Relaxed surfaces of ZnSnAs2 (P-42c)

Miller indices refer to the conventional cell with roughly a = 5.9 Å, c = 11.7 Å. A slab's termination, or an adsorbate's site, needn't be the most stable one. Unless it was free, the lattice is the bulk crystal's, which may come from another functional.

A (110) slab (24 As, 12 Sn and 12 Zn atoms), relaxed in r2SCAN+rVV10 with the first 16 atoms held:
48
Lattice="8.2542 0 0 0 11.7187 0 0 0 24.8007" pbc="T T F"
As 1.959 4.396 11.267
As 6.295 10.256 11.267
Zn 0 0 11.366
Sn 4.127 0 11.366
Zn 0 5.859 11.366
Sn 4.127 5.859 11.366
As 6.295 4.396 11.464
As 1.959 10.256 11.464
As 8.156 1.463 13.325
As 0.098 7.323 13.325
Sn 2.064 2.93 13.429
Zn 6.191 2.93 13.429
Zn 2.064 8.789 13.429
Sn 6.191 8.789 13.429
As 4.226 1.463 13.534
As 4.029 7.323 13.534
As 2.157 4.195 6.964
As 6.155 4.255 7.044
As 2.099 10.114 7.044
As 6.097 10.054 6.964
Zn 4.089 5.428 7.697
Sn 0.107 5.462 7.71
Zn 4.165 11.287 7.697
Sn 8.148 11.321 7.71
As 3.978 1.47 9.183
Zn 2.071 3.053 9.175
As 4.276 7.329 9.183
Zn 6.183 8.912 9.175
Sn 6.158 2.912 9.292
Sn 2.096 8.771 9.292
As 0.118 1.519 9.428
As 8.137 7.379 9.428
As 6.033 4.451 15.388
As 2.222 10.31 15.388
Sn 8.251 5.844 15.512
Sn 0.003 11.703 15.512
Zn 4.16 0.116 15.613
As 2.178 4.403 15.588
Zn 4.095 5.975 15.613
As 6.077 10.263 15.588
Zn 2.045 2.505 17.085
Sn 6.087 2.529 17.12
Sn 2.167 8.389 17.12
Zn 6.209 8.364 17.085
As 0.029 1.306 17.783
As 4.007 1.275 17.797
As 4.247 7.134 17.797
As 8.225 7.165 17.783

A (110) slab (24 As, 12 Sn and 12 Zn atoms), relaxed in r2SCAN+rVV10:
48
Lattice="8.2542 0 0 0 11.7187 0 0 0 26.8582" pbc="T T F"
As 6.067 10.125 7.027
As 2.084 10.144 7.098
Zn 4.11 11.329 7.777
Sn 8.146 11.327 7.811
Sn 6.186 3.306 9.029
As 4.21 7.21 9
Zn 6.109 8.815 9.147
As 4.148 1.56 9.206
Sn 2.084 8.721 9.312
As 8.226 1.605 9.452
As 8.098 7.413 9.497
Zn 2.103 2.659 9.762
As 6.334 10.253 11.21
As 1.992 4.526 11.302
Sn 4.203 5.994 11.295
Zn 0.03 0.032 11.395
Sn 4.189 0.055 11.363
Zn 8.199 5.915 11.363
As 6.279 4.416 11.452
As 2.014 10.307 11.461
As 8.178 1.521 13.334
As 0.137 7.394 13.322
Sn 2.089 3.002 13.441
Zn 6.229 2.998 13.445
Zn 2.102 8.857 13.413
Sn 6.217 8.861 13.418
As 4.264 1.535 13.536
As 4.05 7.381 13.524
As 6.141 4.448 15.397
As 2.152 10.275 15.406
Zn 4.072 0.055 15.495
Sn 0.062 5.914 15.495
Zn 4.157 5.891 15.463
Sn 0.076 0.135 15.563
As 2.207 4.394 15.649
As 6.119 10.385 15.556
Zn 6.23 8.518 17.097
As 3.971 1.554 17.361
As 4.099 7.464 17.406
Sn 6.211 2.862 17.546
Zn 1.982 2.955 17.712
As 0.021 7.42 17.652
Sn 2.059 9.166 17.83
As 0.083 1.351 17.858
Sn 4.018 5.467 19.047
Zn 8.237 5.469 19.081
As 1.94 4.265 19.831
As 6.211 4.284 19.76

A (211) slab (40 As, 20 Sn and 20 Zn atoms), relaxed in r2SCAN+rVV10 with the first 29 atoms held:
80
Lattice="13.051 0 0 -5.2204 12.0059 0 0 0 26.8272" pbc="T T F"
As 4.438 8.437 11.339
As 0.721 2.449 11.404
Sn 9.136 3.995 11.599
Sn 0 9.998 11.599
As 2.084 11.556 11.85
As -1.897 5.596 12.044
Zn 2.61 1.135 12.236
Sn 6.525 7.138 12.236
As 4.5 2.678 12.431
As 8.613 8.695 12.495
Zn 0 4.278 12.872
Zn 3.915 10.281 12.872
As 1.897 5.823 13.063
As 5.746 11.869 13.257
Sn 6.525 1.419 13.509
Zn -2.61 7.422 13.509
As -0.783 9.005 13.887
As 8.551 3.016 13.952
Sn 3.915 4.562 14.146
Sn 7.831 10.565 14.146
As 2.084 0.118 14.398
As 5.933 6.164 14.592
Zn 10.441 1.702 14.783
Sn 1.305 7.705 14.783
As -0.721 3.245 14.979
As 3.393 9.262 15.043
Zn 7.831 4.846 15.42
Zn -1.305 10.849 15.42
As 9.728 6.391 15.611
Sn 4.601 5.273 7.127
As 2.087 1.765 7.229
As 5.97 7.529 7.228
As 3.286 10.888 7.743
As -0.574 4.877 7.774
Zn 0.543 0.213 8.019
As -3.246 8.02 8.381
As 6.124 2.054 8.533
Zn 1.726 9.4 8.52
Zn 10.95 3.361 8.616
Zn 7.786 6.798 8.702
Sn 3.963 0.842 8.801
Sn 5.025 9.291 8.897
Sn 1.319 3.548 9.075
As 7.186 10.813 9.421
Zn 7.647 0.377 9.536
As 3.366 5.095 9.472
Sn -1.516 6.581 9.613
As 9.633 1.978 9.945
As 0.681 7.997 10.062
Zn -3.893 9.491 10.21
Zn 5.219 3.638 10.284
As 7.123 5.239 10.475
As -2.117 11.254 10.67
Sn 11.768 0.813 10.989
Zn 2.659 6.844 10.992
As 5.798 0.363 15.716
Sn 1.293 2.002 16.076
Zn 5.12 7.911 16.157
As 3.376 3.523 16.53
As 6.994 9.542 16.467
Sn -1.392 5.128 16.791
Sn 2.666 11.181 16.759
As 9.942 0.835 17.026
As 0.766 6.724 17.178
Zn 5.215 2.071 17.324
Sn 9.06 8.158 17.34
As 7.144 3.546 17.447
Zn 2.976 5.69 17.55
As -1.895 9.66 17.527
Zn 6.812 11.709 17.547
Zn 0.31 8.916 18.147
As 0.674 1.175 18.512
Sn 6.639 5.764 18.546
As 4.557 7.221 18.493
Sn -2.271 11.903 18.679
Sn 9.012 2.476 19.063
As 1.561 10.713 19.143
As 10.605 4.785 19.209
As 5.263 0.661 19.457
As 8.962 6.6 19.524

A (100) slab (16 As, 8 Sn and 8 Zn atoms), relaxed in r2SCAN+rVV10 with the first 12 atoms held:
32
Lattice="5.8366 0 0 0 11.7187 0 0 0 26.0924" pbc="T T F"
Zn 0 0 11.661
Sn 2.918 2.93 11.661
Zn 0 5.859 11.661
Zn 2.918 8.789 11.661
As 1.455 7.323 12.977
As 4.382 10.256 12.977
As 1.316 1.463 13.116
As 4.521 4.396 13.116
Sn 2.918 0 14.579
Zn 0 2.93 14.579
Sn 2.918 5.859 14.579
Sn 0 8.789 14.579
As 2.041 7.926 7.274
As 3.795 9.652 7.274
Sn 2.475 0.076 8.438
Sn 3.362 5.783 8.438
Sn 0 8.789 8.851
Zn 0 2.93 9.567
As 4.322 1.255 10.182
As 1.515 4.604 10.182
As 4.379 7.267 10.418
As 1.458 10.311 10.418
As 4.384 1.498 16.056
As 1.452 4.361 16.056
As 4.52 7.176 16.297
As 1.317 10.403 16.297
Zn 2.918 8.789 16.774
Zn 0.249 0.605 17.458
Zn 5.587 5.254 17.458
Sn 2.918 2.93 17.711
As 0.887 2.046 19.249
As 4.949 3.813 19.249

A (001) slab (16 As, 8 Sn and 8 Zn atoms), relaxed in r2SCAN+rVV10 with the first 12 atoms held:
32
Lattice="5.8366 0 0 0 11.6731 0 0 0 25.9987" pbc="T T F"
Zn 0 0 11.536
Sn 2.918 2.918 11.536
Zn 0 5.837 11.536
Sn 2.918 8.755 11.536
As 4.521 1.455 12.999
As 1.316 4.382 12.999
As 4.521 7.291 12.999
As 1.316 10.218 12.999
Sn 2.918 0 14.466
Zn 0 2.918 14.466
Sn 2.918 5.837 14.466
Zn 0 8.755 14.466
As 3.777 7.851 7.048
As 2.059 9.659 7.048
Sn 0 2.918 8.36
Sn 0 8.755 8.504
Zn 3.269 6.325 8.852
Zn 2.568 11.184 8.852
As 1.417 1.355 9.985
As 4.419 4.481 9.985
As 1.373 7.152 10.103
As 4.464 10.358 10.103
As 1.412 1.465 15.91
As 4.424 4.371 15.91
As 1.353 7.294 16.016
As 4.483 10.216 16.016
Zn 5.46 0.467 17.18
Zn 0.376 5.37 17.18
Sn 2.918 2.918 17.516
Sn 2.918 8.755 17.616
As 4.97 2.009 18.97
As 0.867 3.828 18.97

A (102) slab (24 As, 12 Sn and 12 Zn atoms), relaxed in r2SCAN+rVV10 with the first 16 atoms held:
48
Lattice="5.8366 0 0 0 16.5406 0 0 0 24.8212" pbc="T T F"
As 4.382 2.218 11.275
Sn 0 0.048 11.376
Zn 0 4.183 11.376
As 4.521 6.247 11.378
Zn 0 8.319 11.376
As 4.521 10.39 11.374
Zn 0 12.454 11.376
As 4.382 14.419 11.476
As 1.455 12.562 13.34
Sn 2.918 2.124 13.443
As 1.316 4.193 13.439
Sn 2.918 6.259 13.443
As 1.316 8.325 13.447
Sn 2.918 10.394 13.443
Zn 2.918 14.529 13.443
As 1.455 16.497 13.546
As 4.199 1.992 7.033
As 4.245 6.286 7.039
As 4.307 10.374 7.017
As 4.292 14.512 7.027
Sn 5.428 4.076 7.726
Zn 5.413 8.349 7.689
Zn 5.389 12.448 7.663
Zn 5.406 16.535 7.709
As 1.478 0.145 9.217
Zn 3.001 2.08 9.19
Sn 2.973 10.409 9.205
Sn 2.955 14.503 9.207
Sn 2.897 6.274 9.284
As 1.34 8.353 9.335
As 1.335 12.449 9.336
As 1.519 4.048 9.456
As 4.457 14.653 15.383
As 4.558 2.143 15.532
As 4.536 6.302 15.533
Sn 0.008 12.419 15.523
Zn 0.078 0.082 15.567
Zn 0.037 4.234 15.559
Zn 0.128 8.352 15.607
As 4.376 10.259 15.651
Sn 2.562 2.182 17.149
Sn 2.525 6.401 17.158
Zn 2.486 10.376 17.153
Sn 2.619 14.523 17.158
As 1.232 0.071 17.821
As 1.201 4.255 17.824
As 1.287 12.418 17.837
As 1.212 8.435 17.862

A (116) slab (48 As, 24 Sn and 24 Zn atoms), relaxed in r2SCAN+rVV10 with the first 32 atoms held:
96
Lattice="8.2542 0 0 0 27.3954 0 0 0 23.592" pbc="T T F"
Sn 0 6.237 10.671
Zn 4.127 6.237 10.671
Sn 2.064 13.086 10.671
Zn 6.191 13.086 10.671
Zn 0 19.935 10.671
Sn 4.127 19.935 10.671
Sn 2.064 26.783 10.671
Zn 6.191 26.783 10.671
As 1.959 1.97 11.072
As 0.098 8.822 11.066
As 2.168 15.667 11.072
As 4.029 22.52 11.066
As 6.295 1.791 11.156
As 4.029 8.633 11.155
As 6.086 15.489 11.156
As 0.098 22.331 11.155
Zn 0 2.506 12.436
Sn 4.127 2.506 12.436
Zn 2.064 9.355 12.436
Sn 6.191 9.355 12.436
Sn 0 16.204 12.436
Zn 4.127 16.204 12.436
Zn 2.064 23.053 12.436
Sn 6.191 23.053 12.436
As 4.226 5.092 12.831
As 6.295 11.937 12.837
As 8.156 18.79 12.831
As 6.086 25.635 12.837
As 8.156 4.903 12.921
As 1.959 11.759 12.921
As 4.226 18.601 12.921
As 2.168 25.456 12.921
As 0.063 2.698 7.299
As 6.252 9.587 7.293
As 4.064 16.395 7.299
As 6.129 23.284 7.293
As 4.069 2.78 7.383
As 1.998 9.587 7.39
As 0.058 16.477 7.383
As 2.129 23.285 7.39
Sn 3.182 0.383 7.497
Sn 1.118 7.193 7.479
Sn 0.945 14.081 7.497
Sn 3.009 20.89 7.479
Zn 0.422 0.443 7.765
Zn 6.591 7.328 7.788
Zn 3.705 14.14 7.765
Zn 5.79 21.026 7.788
Sn 6.237 3.001 8.792
Zn 1.982 3.15 8.793
Sn 4.164 9.845 8.791
Zn 8.182 9.98 8.801
Sn 6.144 16.699 8.792
Zn 2.145 16.848 8.793
Sn 8.217 23.543 8.791
Zn 4.199 23.677 8.801
As 2.181 5.584 9.338
As 8.151 12.425 9.342
As 1.946 19.282 9.338
As 4.231 26.123 9.342
As 6.077 5.6 9.358
As 4.235 12.449 9.36
As 6.305 19.298 9.358
As 8.146 26.146 9.36
Zn 6.231 5.411 14.26
Sn 2.004 5.589 14.277
Sn 4.183 12.275 14.264
Zn 8.195 12.411 14.28
Zn 6.15 19.109 14.26
Sn 2.123 19.287 14.277
Sn 8.199 25.973 14.264
Zn 4.186 26.109 14.28
As 0.195 1.169 14.54
As 3.932 14.867 14.54
As 6.071 7.854 14.659
As 2.172 8.266 14.708
As 6.31 21.552 14.659
As 1.955 21.964 14.708
As 4.063 1.25 14.815
As 0.064 14.948 14.815
Sn 6.38 2.259 15.568
Zn 2.023 2.384 15.568
Sn 8.12 9.129 15.58
Zn 4.277 9.165 15.594
Sn 6.001 15.957 15.568
Zn 2.104 16.082 15.568
Sn 4.261 22.827 15.58
Zn 8.104 22.863 15.594
As 7.065 4.531 16.518
As 7.388 11.398 16.515
As 5.316 18.229 16.518
As 4.994 25.095 16.515
As 1.302 4.447 16.582
As 4.922 11.255 16.611
As 2.825 18.145 16.582
As 7.459 24.953 16.611

A (111) slab (24 As, 12 Sn and 12 Zn atoms), relaxed in r2SCAN+rVV10 with the first 19 atoms held:
48
Lattice="8.2542 0 0 4.1271 12.4242 0 0 0 25.5639" pbc="T T F"
Sn 6.191 11.76 10.638
Zn 10.318 11.76 10.638
As 6.295 6.964 11.033
As 10.213 6.899 11.218
Sn 4.127 8.311 11.612
Zn 8.254 8.311 11.612
As 8.353 3.514 11.999
As 4.029 3.445 12.196
Zn 2.064 4.863 12.585
Sn 6.191 4.863 12.585
As 6.086 0.066 12.979
As 2.168 0.001 13.165
Zn 4.127 1.414 13.558
Sn 8.254 1.414 13.558
As 8.156 9.041 13.945
As 4.226 8.971 14.143
Zn 6.191 10.389 14.531
Sn 10.318 10.389 14.531
As 2.168 5.593 14.925
As 6.074 8.121 6.968
As 10.357 8.19 7.024
As 4.231 4.765 7.922
Zn 4.147 9.074 8.041
Sn 8.143 9.061 8.042
Zn 6.098 6.242 8.623
As 8.129 4.859 8.663
Sn 2.137 6.134 8.673
As 2.058 1.312 8.929
As 6.334 1.416 9.471
Zn 8.406 2.674 9.622
Sn 4.128 2.778 9.627
As 4.023 10.404 10.061
As 8.355 10.351 10.28
As 6.059 5.564 15.102
Sn 8.269 6.931 15.515
Zn 4.075 6.997 15.593
As 4.102 2.065 15.95
Zn 6.152 3.306 15.972
As 8.256 2.137 16.105
Sn 2.13 3.657 16.752
As 6.24 11.156 16.902
Zn 4.132 12.276 16.907
As 10.338 11.048 17.064
Zn 10.335 8.737 17.798
Sn 6.068 8.757 17.819
Sn 4.184 0.184 17.874
As 4.01 7.305 18.059
As 8.284 7.403 18.09

A (112) slab (32 As, 16 Sn and 16 Zn atoms), relaxed in r2SCAN+rVV10 with the first 32 atoms held:
64
Lattice="8.2542 0 0 0 14.3339 0 0 0 25.3323" pbc="T T F"
As 4.226 2.482 10.514
As 2.168 6.065 10.521
As 8.156 9.649 10.514
As 1.959 13.232 10.521
As 8.156 2.362 10.685
As 6.086 5.951 10.682
As 4.226 9.528 10.685
As 6.295 13.118 10.682
Zn 0 0.037 11.444
Sn 4.127 0.037 11.444
Sn 2.064 3.621 11.444
Zn 6.191 3.621 11.444
Sn 0 7.204 11.444
Zn 4.127 7.204 11.444
Sn 2.064 10.788 11.444
Zn 6.191 10.788 11.444
As 0.098 0.105 13.888
As 6.295 3.688 13.895
As 4.029 7.272 13.888
As 6.086 10.855 13.895
As 1.959 3.575 14.056
As 0.098 7.152 14.059
As 2.168 10.742 14.056
As 4.029 14.319 14.059
Zn 2.064 1.244 14.818
Sn 6.191 1.244 14.818
Zn 0 4.828 14.818
Sn 4.127 4.828 14.818
Zn 2.064 8.411 14.818
Sn 6.191 8.411 14.818
Sn 0 11.994 14.818
Zn 4.127 11.994 14.818
As 6.191 1.177 6.935
As 0.044 4.765 6.927
As 6.19 8.343 6.935
As 4.083 11.932 6.927
As 2.205 1.079 7.677
As 4.025 4.656 7.681
As 1.922 8.246 7.677
As 0.102 11.823 7.681
Zn 4.29 2.28 7.986
Sn 8.225 2.398 8.043
Zn 1.94 5.85 8.023
Sn 6.247 5.971 8.041
Zn 8.091 9.447 7.986
Sn 4.156 9.564 8.043
Zn 2.188 13.017 8.023
Sn 6.134 13.138 8.041
As 1.969 1.278 17.277
As 0.016 4.762 17.262
As 2.158 8.445 17.277
As 4.111 11.929 17.262
As 6.153 1.237 17.439
As 6.228 8.403 17.439
As 4.166 4.806 17.46
As 8.216 11.973 17.46
Zn 4.046 2.395 17.601
Zn 6.262 6.004 17.603
Zn 0.081 9.562 17.601
Zn 6.119 13.171 17.603
Sn 1.996 6.073 18.397
Sn 2.131 13.239 18.397
Sn 8.242 2.467 18.654
Sn 4.139 9.634 18.654

A (103) slab (64 As, 32 Sn and 32 Zn atoms), relaxed in r2SCAN+rVV10:
128
Lattice="11.6731 0 0 0 21.0694 0 0 0 27.2651" pbc="T T F"
As 1.234 3.565 7.308
As 10.169 14.29 7.389
Sn 10.911 11.803 7.814
As 5.263 13.457 7.782
Sn 2.012 1.118 7.944
As 7.905 3.12 7.862
As 10.317 18.327 8.01
As 1.327 7.706 8.097
As 7.174 7.734 8.082
As 4.349 17.968 8.052
Sn 2.559 5.431 8.441
Zn 5.582 15.862 8.431
Zn 11.409 16.155 8.353
Sn 8.513 5.523 8.579
As 9.729 1.691 8.747
Zn 8.299 9.779 8.947
Zn 0.262 19.831 8.869
As 4.485 1.082 9.019
As 1.557 11.64 9.07
As 6.98 12.038 9.093
Zn 5.476 19.832 9.062
Zn 2.603 9.452 9.172
Zn 11.571 3.206 9.439
Zn 5.956 3.063 9.501
Sn 3.233 13.636 9.536
Sn 8.775 13.908 9.555
As 1.528 15.662 9.92
As 4.518 5.039 10.073
As 7.328 15.982 10.091
As 10.428 5.227 10.249
Sn 8.987 17.993 10.239
Sn 5.859 7.316 10.345
Sn 3.08 17.733 10.291
Sn 0.01 7.493 10.381
As 4.455 9.486 10.719
As 10.128 9.62 10.663
As 7.246 19.902 10.75
As 1.513 19.811 10.912
Sn 8.735 0.971 11.086
Zn 0.115 11.44 11.098
Sn 3.085 0.821 11.24
Zn 5.921 11.455 11.211
As 1.459 2.902 11.398
As 7.219 3.015 11.622
As 10.39 13.4 11.562
As 4.61 13.427 11.739
Zn 0.128 15.371 11.933
Zn 2.914 4.831 12.016
Zn 8.758 4.875 12.063
Zn 5.968 15.466 12.078
As 10.482 17.432 12.338
As 4.597 17.469 12.431
As 7.32 6.808 12.463
As 1.533 6.859 12.455
Sn 8.799 8.95 12.846
Zn 5.979 19.454 12.809
Sn 3.046 8.961 12.89
Zn 0.016 19.469 12.855
As 1.397 10.982 13.146
As 10.168 0.315 13.213
As 7.184 10.962 13.225
As 4.499 0.3 13.356
Sn 0.007 2.423 13.518
Sn 8.804 12.983 13.584
Sn 5.843 2.503 13.747
Sn 2.967 13.013 13.681
As 10.336 4.626 13.909
As 1.348 15.034 14.04
As 4.332 4.612 14.052
As 7.233 15.014 14.119
Zn 5.853 6.527 14.41
Sn 2.962 17.046 14.419
Sn 8.883 17.035 14.376
Zn 0.142 6.542 14.456
As 10.434 8.527 14.834
As 7.369 19.136 14.81
As 1.483 19.188 14.802
As 4.645 8.564 14.927
Zn 2.921 0.051 15.203
Zn 8.75 0.096 15.249
Zn 0.131 10.53 15.187
Zn 5.964 10.625 15.332
As 10.446 12.569 15.526
As 1.382 1.912 15.643
As 4.554 12.596 15.703
As 7.296 2.025 15.868
Sn 8.922 4.105 16.026
Zn 0.085 14.54 16.055
Sn 2.899 3.955 16.179
Zn 5.952 14.556 16.167
As 7.349 6.185 16.353
As 1.41 6.094 16.516
As 10.291 16.509 16.546
As 4.291 16.376 16.603
Sn 5.847 18.503 16.884
Sn 0.022 18.68 16.921
Sn 3.15 8.003 17.026
Sn 8.917 8.263 16.974
As 4.592 20.769 17.016
As 1.491 10.014 17.175
As 10.355 20.957 17.192
As 7.365 10.333 17.345
Sn 2.938 12.088 17.71
Sn 9.069 12.359 17.73
Zn 5.734 1.721 17.826
Zn 0.12 1.863 17.764
Zn 8.439 16.544 18.093
As 10.322 3.845 18.246
Zn 11.313 6.164 18.204
As 1.144 13.958 18.172
As 7.393 14.356 18.195
Zn 2.462 16.217 18.318
Zn 6.098 6.164 18.396
As 3.892 3.235 18.518
Sn 2.676 20.473 18.686
Zn 11.419 10.134 18.834
Sn 8.395 20.565 18.825
Zn 5.572 9.841 18.912
As 10.186 8.028 19.213
As 1.338 18.262 19.183
As 7.164 18.29 19.168
Sn 7.848 3.808 19.321
As 4.481 7.669 19.255
As 2.068 1.806 19.403
As 11.099 12.538 19.483
Sn 5.075 14.193 19.451
As 4.333 11.706 19.876
As 7.071 1.361 19.957

A (201) slab (32 As, 16 Sn and 16 Zn atoms), relaxed in r2SCAN+rVV10 with the first 29 atoms held:
64
Lattice="5.8366 0 0 0 24.1533 0 0 0 27.867" pbc="T T F"
As 4.521 11.732 11.531
As 1.316 23.811 11.523
Zn 2.918 7.118 11.881
Sn 0 19.195 11.881
As 4.521 2.504 12.232
As 1.316 14.578 12.24
Zn 0 9.961 12.589
Sn 2.918 22.038 12.589
As 1.455 5.377 12.804
As 4.382 17.385 13.082
Zn 0 0.727 13.297
Sn 2.918 12.804 13.297
As 4.382 8.223 13.512
As 1.455 20.231 13.791
Sn 2.918 3.57 14.005
Zn 0 15.647 14.005
As 1.316 11.029 14.355
As 4.521 23.104 14.363
Sn 0 6.413 14.713
Zn 2.918 18.49 14.713
As 1.316 1.797 15.072
As 4.521 13.875 15.063
Sn 2.918 9.256 15.421
Zn 0 21.332 15.421
As 1.455 16.749 15.635
As 4.382 4.603 15.914
Sn 2.918 0.022 16.129
Zn 0 12.099 16.129
As 4.382 19.595 16.344
As 2.004 7.832 7.424
As 3.687 9.548 7.877
As 4.804 1.042 8.674
Sn 2.325 5.553 8.83
Sn 5.714 8.188 9.134
As 0.778 2.8 9.186
Sn 2.554 10.973 9.897
As 1.217 17.915 9.924
Zn 2.781 19.591 9.986
Zn 5.404 23.297 9.963
As 4.478 6.097 10.187
Sn 2.824 1.538 10.393
As 4.44 21.124 10.635
Zn 0.709 12.8 10.744
Sn 3.178 16.162 10.913
Zn 5.816 4.212 11.057
As 1.464 8.911 11.09
Zn 5.454 2.421 16.66
Zn 2.816 6.048 16.828
As 1.19 7.69 16.793
Sn 2.959 15.044 16.772
As 4.232 10.499 17.231
As 1.531 22.153 17.168
Sn 0.195 17.872 17.574
As 1.256 13.422 17.861
Zn 5.754 23.608 18.005
As 4.144 1.145 18.179
Zn 0.118 9.362 18.405
Sn 3.36 20.519 18.646
As 4.125 16.344 18.748
Sn 2.72 11.628 19.128
Zn 5.293 14.102 19.388
As 2.237 17.998 19.41
As 0.724 10.417 20.458
As 4.778 12.164 20.76

A (100) slab (32 As, 16 Sn and 16 Zn atoms), relaxed in r2SCAN+rVV10:
64
Lattice="11.6731 0 0 0 11.7187 0 0 0 25.9531" pbc="T T F"
Sn 5.205 0.997 7.3
Zn 2.869 8.943 7.965
Zn 11.497 5.68 8.101
Zn 11.589 0.081 8.284
As 9.934 4.04 8.322
As 1.579 1.687 8.382
As 6.635 6.725 8.431
As 9.938 10.124 8.397
As 7.368 1.731 8.467
As 4.872 4.962 8.488
As 4.513 10.414 8.615
As 1.386 7.324 8.671
Zn 11.604 2.933 9.846
Zn 5.791 3.086 9.907
Sn 8.606 5.641 9.942
Sn 8.566 0.013 10.025
Sn 2.777 0.166 10.123
Sn 5.834 8.616 10.144
Sn 3.082 5.84 10.196
Sn 11.438 8.86 10.16
As 10.279 1.469 11.426
As 1.277 4.383 11.436
As 4.524 1.58 11.479
As 7.083 4.315 11.599
As 10.036 7.173 11.589
As 7.186 10.236 11.69
As 1.373 10.288 11.663
As 4.295 7.417 11.847
Zn 11.582 0.06 12.929
Zn 11.588 5.798 12.947
Zn 8.631 8.687 12.887
Zn 5.752 0.061 13.006
Sn 8.727 2.875 12.986
Sn 2.891 2.985 12.967
Zn 5.746 5.799 13.024
Zn 2.795 8.891 13.066
As 10.132 10.161 14.106
As 1.35 7.342 14.263
As 7.21 7.29 14.29
As 1.246 1.545 14.354
As 4.199 10.405 14.364
As 7.113 1.476 14.517
As 10.36 4.279 14.474
As 4.442 4.39 14.527
Sn 8.918 0.019 15.757
Sn 8.614 5.694 15.831
Sn 5.602 8.719 15.793
Sn 11.67 8.962 15.809
Sn 2.729 5.846 15.928
Sn 2.769 0.218 16.011
Zn 11.628 2.773 16.046
Zn 5.768 2.927 16.108
As 10.35 7.164 17.338
As 7.223 10.254 17.282
As 10.709 0.897 17.465
As 1.531 4.129 17.486
As 0.798 10.854 17.522
As 4.097 1.82 17.631
As 7.416 4.173 17.571
As 4.101 7.454 17.556
Zn 5.752 5.778 17.669
Zn 5.661 0.179 17.852
Zn 8.705 8.635 17.988
Sn 11.041 4.862 18.653
